Relaxed structures: I4/mmm Ca4As2O(001) on Pm-3m TlCl(110)

5 cells of Ca4As2O(001) on 5 of TlCl(110), with [1-10] along [1-11]; the film is strained by +4.3% and −4.8% in the plane and +0.4% along its normal. The learned potential PET-MAD placed the film on the substrate, for up to three pairs of terminations. DFT then relaxed up to 6 Å on each side of the interface, with the rest of the substrate held and the rest of the film rigid, and the same atoms of each slab alone.

The interface (30 As, 60 Ca, 35 Cl, 15 O and 35 Tl atoms), relaxed in r2SCAN+rVV10:
175
Lattice="3.7962 5.3686 0 -11.3886 10.7372 0 0 0 53.76" pbc="T T F"
Tl -3.807 5.367 7.042
Tl -0.011 5.367 7.042
Tl 3.785 5.367 7.042
Tl -7.603 10.735 7.042
Tl -3.807 10.735 7.042
Cl -1.908 2.689 7.111
Cl 1.888 2.689 7.111
Cl -5.704 8.058 7.111
Cl -1.908 8.058 7.111
Cl -5.704 13.426 7.111
Tl 0.003 2.684 9.726
Cl -1.9 5.369 9.67
Cl 1.896 5.369 9.67
Tl -7.589 8.053 9.726
Tl -3.793 8.053 9.726
Tl 0.003 8.053 9.726
Cl -9.493 10.738 9.67
Cl -5.697 10.738 9.67
Cl -1.9 10.738 9.67
Tl -7.589 13.421 9.726
Tl 0 0 12.477
Cl -1.898 2.684 12.477
Cl 1.898 2.684 12.477
Tl -3.796 5.369 12.477
Tl 0 5.369 12.477
Cl -5.694 8.053 12.477
Cl -1.898 8.053 12.477
Tl -7.592 10.737 12.477
Tl -3.796 10.737 12.477
Cl -5.694 13.422 12.477
Tl 0 2.684 15.161
Cl -5.694 5.369 15.161
Cl -1.898 5.369 15.161
Cl 1.898 5.369 15.161
Tl -7.592 8.053 15.161
Tl -3.796 8.053 15.161
Tl 0 8.053 15.161
Cl -9.491 10.737 15.161
Cl -5.694 10.737 15.161
Tl -7.592 13.422 15.161
Tl 0 0 17.845
Cl -1.898 2.684 17.845
Cl 1.898 2.684 17.845
Tl -3.796 5.369 17.845
Tl 0 5.369 17.845
Cl -5.694 8.053 17.845
Cl -1.898 8.053 17.845
Tl -7.592 10.737 17.845
Tl -3.796 10.737 17.845
Cl -5.694 13.422 17.845
Tl 0.011 2.686 20.442
Cl -1.868 5.411 20.413
Tl -7.605 8.01 20.446
Tl 0.026 8.083 20.444
Cl -5.717 10.697 20.412
Tl -7.585 13.418 20.443
Cl 1.889 5.272 20.486
Cl -5.694 5.371 20.474
Tl -3.792 8.045 20.536
Cl -9.476 10.833 20.489
Tl -0.001 0.008 23.297
Cl 1.901 2.693 23.488
Tl -0.648 4.606 23.478
Cl 1.361 7.345 23.548
Cl -8.974 8.753 23.547
Tl -6.956 11.494 23.479
Cl -3.504 5.866 23.603
Tl -6.049 7.543 23.614
Tl -1.547 8.589 23.608
Cl -4.088 10.267 23.604
Ca 1.9 2.693 26.138
Ca -3.41 5.894 26.215
Ca 1.224 7.037 26.171
Ca -8.827 9.073 26.168
Ca -4.183 10.226 26.216
As -0.003 0.003 26.646
As -1.512 8.6 26.65
As -0.739 4.319 26.659
As -6.085 7.516 26.651
As -6.858 11.796 26.66
Ca -0.367 2.155 28.779
O 1.896 2.689 28.808
Ca -3.016 3.77 28.8
Ca 1.528 4.842 28.759
Ca -5.696 5.372 28.776
O -3.417 5.913 28.768
Ca -1.123 6.452 28.762
O 1.148 6.994 28.782
Ca -3.801 8.057 28.791
O -8.744 9.121 28.784
Ca -6.475 9.665 28.761
O -4.179 10.202 28.769
Ca -9.126 11.272 28.756
Ca -4.578 12.346 28.802
Ca -7.229 13.958 28.782
As -0.002 0.005 30.881
As -0.761 4.299 30.881
As -6.076 7.521 30.881
As -1.521 8.594 30.881
As -6.835 11.815 30.881
Ca 1.896 2.689 31.41
Ca -3.419 5.911 31.41
Ca 1.137 6.984 31.41
Ca -8.733 9.132 31.41
Ca -4.178 10.206 31.41
Ca -0.002 0.006 33.831
Ca -0.761 4.301 33.831
Ca -6.076 7.522 33.831
Ca -1.52 8.595 33.831
Ca -6.835 11.817 33.831
As 1.897 2.69 34.361
As -3.418 5.911 34.361
As 1.138 6.985 34.361
As -8.733 9.132 34.361
As -4.177 10.206 34.361
O -0.002 0.006 36.476
Ca -0.382 2.153 36.476
Ca -3.039 3.763 36.479
O -0.761 4.3 36.476
Ca 1.517 4.837 36.479
Ca -5.696 5.374 36.476
Ca -1.141 6.448 36.476
O -6.075 7.522 36.476
Ca -3.798 8.058 36.479
O -1.52 8.595 36.476
Ca -6.456 9.669 36.476
Ca -9.112 11.279 36.479
O -6.835 11.816 36.476
Ca -4.557 12.353 36.479
Ca -7.215 13.964 36.476
As 1.896 2.689 38.595
As -3.419 5.91 38.595
As 1.137 6.984 38.595
As -8.733 9.131 38.595
As -4.178 10.205 38.595
Ca -0.002 0.005 39.124
Ca -0.761 4.3 39.124
Ca -6.076 7.521 39.124
Ca -1.52 8.595 39.124
Ca -6.835 11.816 39.124
Ca 1.896 2.69 41.544
Ca -3.418 5.911 41.544
Ca 1.137 6.985 41.544
Ca -8.733 9.132 41.544
Ca -4.178 10.206 41.544
As -0.001 0.005 42.075
As -0.76 4.3 42.075
As -6.075 7.522 42.075
As -1.52 8.595 42.075
As -6.834 11.816 42.075
Ca -0.381 2.152 44.205
Ca -3.038 3.763 44.171
Ca 1.518 4.836 44.171
Ca -5.696 5.373 44.205
Ca -1.14 6.447 44.205
Ca -3.797 8.058 44.171
Ca -6.455 9.668 44.205
Ca -9.112 11.279 44.171
Ca -4.556 12.352 44.171
Ca -7.214 13.963 44.205
O 1.895 2.688 44.251
O -3.42 5.909 44.251
O 1.136 6.983 44.251
O -8.735 9.131 44.251
O -4.179 10.204 44.251
As -0.766 4.294 46.309
As 3.789 5.368 46.309
As -6.081 7.516 46.309
As -1.525 8.589 46.309
As -6.84 11.81 46.309
Ca 1.895 2.695 46.715
Ca -3.42 5.916 46.715
Ca 1.136 6.99 46.715
Ca -8.735 9.137 46.715
Ca -4.179 10.211 46.715

The strained slab of I4/mmm Ca4As2O(001) alone (30 As, 60 Ca and 15 O atoms), relaxed in r2SCAN+rVV10:
105
Lattice="3.7962 5.3686 0 -11.3886 10.7372 0 0 0 33.6" pbc="T T F"
Ca 1.903 2.701 6.557
Ca -3.418 5.915 6.557
Ca 1.14 6.994 6.558
Ca -8.736 9.131 6.557
Ca -4.175 10.21 6.558
As -0.767 4.294 6.963
As 3.788 5.367 6.963
As -6.079 7.514 6.964
As -1.525 8.589 6.964
As -6.836 11.813 6.962
O 1.897 2.689 9.015
O -3.417 5.91 9.019
O 1.137 6.984 9.014
O -8.733 9.131 9.018
O -4.177 10.205 9.021
Ca -0.381 2.152 9.065
Ca -3.042 3.762 9.11
Ca 1.517 4.837 9.108
Ca -5.695 5.373 9.067
Ca -1.142 6.444 9.065
Ca -3.798 8.057 9.109
Ca -6.455 9.67 9.065
Ca -9.114 11.279 9.104
Ca -4.555 12.353 9.11
Ca -7.214 13.962 9.069
As 0 0.005 11.21
As -0.759 4.3 11.21
As -6.074 7.521 11.21
As -1.519 8.595 11.21
As -6.833 11.816 11.21
Ca 1.898 2.69 11.739
Ca -3.417 5.912 11.739
Ca 1.139 6.985 11.739
Ca -8.731 9.133 11.739
Ca -4.176 10.206 11.739
Ca 0 0.007 14.159
Ca -0.759 4.301 14.159
Ca -6.074 7.523 14.159
Ca -1.519 8.596 14.159
Ca -6.833 11.818 14.159
As 1.899 2.691 14.69
As -3.416 5.912 14.69
As 1.139 6.986 14.69
As -8.731 9.133 14.69
As -4.175 10.207 14.69
O 0 0.006 16.805
Ca -0.38 2.154 16.805
Ca -3.037 3.764 16.808
O -0.759 4.301 16.805
Ca 1.519 4.838 16.808
Ca -5.695 5.375 16.805
Ca -1.139 6.449 16.805
O -6.074 7.522 16.805
Ca -3.796 8.059 16.808
O -1.518 8.596 16.805
Ca -6.454 9.67 16.805
Ca -9.111 11.28 16.808
O -6.833 11.817 16.805
Ca -4.555 12.354 16.808
Ca -7.213 13.965 16.805
As 1.898 2.69 18.923
As -3.417 5.911 18.923
As 1.139 6.985 18.923
As -8.731 9.132 18.923
As -4.176 10.206 18.923
Ca 0 0.006 19.452
Ca -0.759 4.301 19.452
Ca -6.074 7.522 19.452
Ca -1.518 8.596 19.452
Ca -6.833 11.817 19.452
Ca 1.898 2.691 21.872
Ca -3.417 5.912 21.872
Ca 1.139 6.986 21.872
Ca -8.731 9.133 21.872
Ca -4.176 10.207 21.872
As 0.001 0.006 22.403
As -0.759 4.301 22.403
As -6.073 7.522 22.403
As -1.518 8.596 22.403
As -6.833 11.817 22.403
Ca -0.379 2.153 24.534
Ca -3.036 3.764 24.499
Ca 1.519 4.837 24.499
Ca -5.694 5.374 24.534
Ca -1.139 6.447 24.534
Ca -3.795 8.059 24.499
Ca -6.453 9.669 24.534
Ca -9.11 11.28 24.499
Ca -4.554 12.353 24.499
Ca -7.212 13.963 24.534
O 1.897 2.689 24.58
O -3.418 5.91 24.58
O 1.137 6.984 24.58
O -8.733 9.132 24.58
O -4.177 10.205 24.58
As -0.764 4.295 26.637
As 3.791 5.369 26.637
As -6.079 7.517 26.637
As -1.523 8.59 26.637
As -6.838 11.811 26.637
Ca 1.897 2.696 27.043
Ca -3.418 5.917 27.043
Ca 1.138 6.991 27.043
Ca -8.733 9.138 27.043
Ca -4.177 10.212 27.043
